Relaxed crystal structures

In5Ge (Cmmm), relaxed in r2SCAN+rVV10:
{"group": "Cmmm", "cell": {"a": 4.573, "b": 16.596, "c": 3.935}, "sites": [["In", "2a", 0, 0, 0], ["In", "4i", 0, 0.3607, 0], ["In", "4j", 0, 0.184, 0.5], ["Ge", "2c", 0.5, 0, 0.5]]}

Ag5Sb (Cmmm), relaxed in r2SCAN+rVV10:
{"group": "Cmmm", "cell": {"a": 4.154, "b": 12.662, "c": 4.165}, "sites": [["Ag", "2a", 0, 0, 0], ["Ag", "4i", 0, 0.3281, 0], ["Ag", "4j", 0, 0.1701, 0.5], ["Sb", "2c", 0.5, 0, 0.5]]}

LaSn2 (Cmmm), relaxed in r2SCAN+rVV10:
{"group": "Cmmm", "cell": {"a": 4.512, "b": 16.596, "c": 4.657}, "sites": [["La", "4i", 0, 0.3563, 0], ["Sn", "2a", 0, 0, 0], ["Sn", "2c", 0.5, 0, 0.5], ["Sn", "4j", 0, 0.1898, 0.5]]}

LuIn2 (Cmmm), relaxed in r2SCAN+rVV10:
{"group": "Cmmm", "cell": {"a": 4.49, "b": 13.913, "c": 4.542}, "sites": [["Lu", "4i", 0, 0.344, 0], ["In", "2a", 0, 0, 0], ["In", "2c", 0.5, 0, 0.5], ["In", "4j", 0, 0.1757, 0.5]]}

ThGe2 (Cmmm), relaxed in r2SCAN+rVV10:
{"group": "Cmmm", "cell": {"a": 4.001, "b": 16.863, "c": 4.135}, "sites": [["Th", "4i", 0, 0.363, 0], ["Ge", "2a", 0, 0, 0], ["Ge", "2c", 0.5, 0, 0.5], ["Ge", "4j", 0, 0.2036, 0.5]]}

ScGa2 (Cmmm), relaxed in r2SCAN+rVV10:
{"group": "Cmmm", "cell": {"a": 4.065, "b": 12.541, "c": 4.111}, "sites": [["Sc", "4i", 0, 0.3472, 0], ["Ga", "2a", 0, 0, 0], ["Ga", "2c", 0.5, 0, 0.5], ["Ga", "4j", 0, 0.177, 0.5]]}

Pt5Cd (Cmmm), relaxed in r2SCAN+rVV10:
{"group": "Cmmm", "cell": {"a": 3.986, "b": 11.941, "c": 3.928}, "sites": [["Pt", "2a", 0, 0, 0], ["Pt", "4i", 0, 0.3294, 0], ["Pt", "4j", 0, 0.1651, 0.5], ["Cd", "2c", 0.5, 0, 0.5]]}

TiAl2 (Cmmm), relaxed in r2SCAN+rVV10:
{"group": "Cmmm", "cell": {"a": 3.905, "b": 12.057, "c": 3.986}, "sites": [["Ti", "4i", 0, 0.3435, 0], ["Al", "2a", 0, 0, 0], ["Al", "2c", 0.5, 0, 0.5], ["Al", "4j", 0, 0.1725, 0.5]]}

U2Tc (Cmmm), relaxed in r2SCAN+rVV10:
{"group": "Cmmm", "cell": {"a": 3.022, "b": 15.108, "c": 4.857}, "sites": [["U", "2a", 0, 0, 0], ["U", "2c", 0.5, 0, 0.5], ["U", "4i", 0, 0.3311, 0], ["Tc", "4j", 0, 0.177, 0.5]]}

U2Tc (Fmmm), relaxed in r2SCAN+rVV10:
{"group": "Fmmm", "cell": {"a": 4.479, "b": 5.021, "c": 9.709}, "sites": [["U", "8i", 0, 0, 0.32], ["Tc", "4a", 0, 0, 0]]}

U2Tc (Cmmm), no spin, relaxed in r2SCAN+rVV10:
{"group": "Cmmm", "cell": {"a": 3.014, "b": 14.944, "c": 4.837}, "sites": [["U", "2a", 0, 0, 0], ["U", "2c", 0.5, 0, 0.5], ["U", "4i", 0, 0.3309, 0], ["Tc", "4j", 0, 0.1757, 0.5]]}
